Relaxed point defects in WRu15Ti16 (Fm-3m)

Each is one defect in a periodic cell, named by the atoms that it adds and removes. Nearby atoms may have rearranged, and its site needn't be the most stable one. Unless it was free, the lattice is the bulk crystal's, which may come from another functional.

Ru in place of one W atom (Ru31Ti32W), relaxed in r2SCAN:
64
Lattice="6.1326 -6.1326 -6.1326 6.1326 6.1326 -6.1326 6.1326 6.1326 6.1326" pbc="T T T"
Ti 9.204 0.003 -9.198
Ru 7.67 -1.524 -7.671
Ru 7.67 1.535 -7.664
Ru 10.729 1.535 -7.658
Ti 6.137 -3.065 -6.13
Ti 6.137 0.001 -6.131
Ti 9.202 0.001 -6.131
Ti 6.137 3.07 -6.13
Ti 9.202 3.07 -6.131
Ti 12.27 3.068 -6.132
Ru 7.67 -1.507 -4.598
Ru 4.603 1.535 -4.598
Ru 7.67 1.535 -4.598
Ru 10.736 1.535 -4.598
Ru 4.597 4.595 -4.598
Ru 7.67 4.578 -4.598
Ru 10.743 4.595 -4.598
Ru 13.802 4.602 -4.598
Ti 3.071 -3.065 -3.066
Ti 6.137 -3.065 -3.065
Ti 3.069 0.003 -3.064
Ti 6.137 0.001 -3.066
Ti 9.202 0.001 -3.066
Ti 3.069 3.068 -3.064
Ti 6.137 3.07 -3.066
Ti 9.202 3.069 -3.066
Ti 12.27 3.068 -3.064
Ti 6.137 6.136 -3.065
Ti 9.203 6.135 -3.065
Ti 12.268 6.135 -3.066
Ru 1.537 -1.537 -1.538
Ru 4.603 -1.531 -1.532
Ru 7.67 -1.524 -1.525
Ru 4.61 1.535 -1.538
Ru 7.67 1.535 -1.532
Ru 10.729 1.535 -1.538
Ru 4.603 4.602 -1.532
Ru 7.67 4.595 -1.525
Ru 10.736 4.602 -1.532
Ru 7.67 7.668 -1.508
Ru 10.743 7.668 -1.525
Ti 0.005 0.003 0.003
Ti 3.07 0.003 0.002
Ti 6.136 0.003 0.002
Ti 9.204 0.003 0.002
Ti 3.07 3.068 0.002
Ti 6.135 3.068 0.002
Ti 9.204 3.068 0.002
Ti 6.137 6.135 0
Ti 9.202 6.135 0
Ti 9.202 9.2 0
W 1.538 1.536 1.535
Ru 4.627 1.535 1.535
Ru 7.67 1.535 1.534
Ru 10.713 1.535 1.535
Ru 4.61 4.608 1.535
Ru 7.67 4.602 1.535
Ru 10.729 4.608 1.535
Ru 7.67 7.668 1.535
Ti 3.07 3.068 3.067
Ti 6.135 3.068 3.067
Ti 6.137 6.136 3.069
Ru 4.603 4.602 4.601
Ru 7.67 7.668 4.577

One W vacancy (Ru30Ti32W), relaxed in r2SCAN:
63
Lattice="6.1326 -6.1326 -6.1326 6.1326 6.1326 -6.1326 6.1326 6.1326 6.1326" pbc="T T T"
Ti 9.206 0.005 -9.196
Ti 9.205 3.065 -9.196
Ti 12.265 3.062 -9.194
Ru 7.67 -1.526 -7.67
Ru 7.67 1.539 -7.66
Ru 10.727 1.537 -7.655
Ru 10.734 4.601 -7.662
Ti 6.134 0.004 -6.133
Ti 9.205 0.004 -6.134
Ti 12.267 0.005 -6.134
Ti 6.17 3.106 -6.097
Ti 9.169 3.106 -6.097
Ti 12.267 3.065 -6.134
Ti 6.167 6.1 -6.101
Ti 9.172 6.1 -6.101
Ru 4.598 -1.526 -4.598
Ru 7.67 -1.511 -4.598
Ru 4.607 1.539 -4.598
Ru 7.67 1.541 -4.598
Ru 10.732 1.539 -4.598
Ru 10.748 4.594 -4.598
Ru 13.802 4.602 -4.598
Ru 16.857 4.594 -4.598
Ru 10.757 7.663 -4.598
Ru 16.847 7.663 -4.598
Ti 3.072 0.005 -3.062
Ti 6.134 0.004 -3.063
Ti 9.205 0.004 -3.062
Ti 12.267 0.005 -3.062
Ti 3.072 3.065 -3.062
Ti 6.17 3.106 -3.099
Ti 9.169 3.106 -3.099
Ti 12.267 3.065 -3.062
Ti 6.167 6.1 -3.095
Ti 9.173 6.1 -3.095
Ti 12.266 6.138 -3.063
Ti 9.207 9.194 -3.061
Ti 12.267 9.198 -3.063
Ru 7.67 -1.525 -1.526
Ru 4.612 1.537 -1.541
Ru 7.67 1.539 -1.536
Ru 10.727 1.537 -1.541
Ru 4.606 4.601 -1.534
Ru 7.67 4.594 -1.52
Ru 10.734 4.601 -1.534
Ru 7.67 7.663 -1.51
Ru 10.745 7.67 -1.523
Ru 10.738 10.733 -1.529
Ti 6.133 0.005 -0.001
Ti 9.206 0.005 0
Ti 3.074 3.062 -0.002
Ti 6.134 3.065 -0.001
Ti 9.205 3.065 -0.001
Ti 12.266 3.062 -0.002
Ti 9.205 6.138 -0.002
Ti 9.205 9.198 -0.001
W 1.537 1.534 1.535
Ru 7.669 1.535 1.535
Ru 4.609 4.607 1.535
Ru 7.67 4.602 1.535
Ru 7.67 7.668 1.534
Ru 7.67 4.594 4.589
Ru 7.67 7.663 4.58
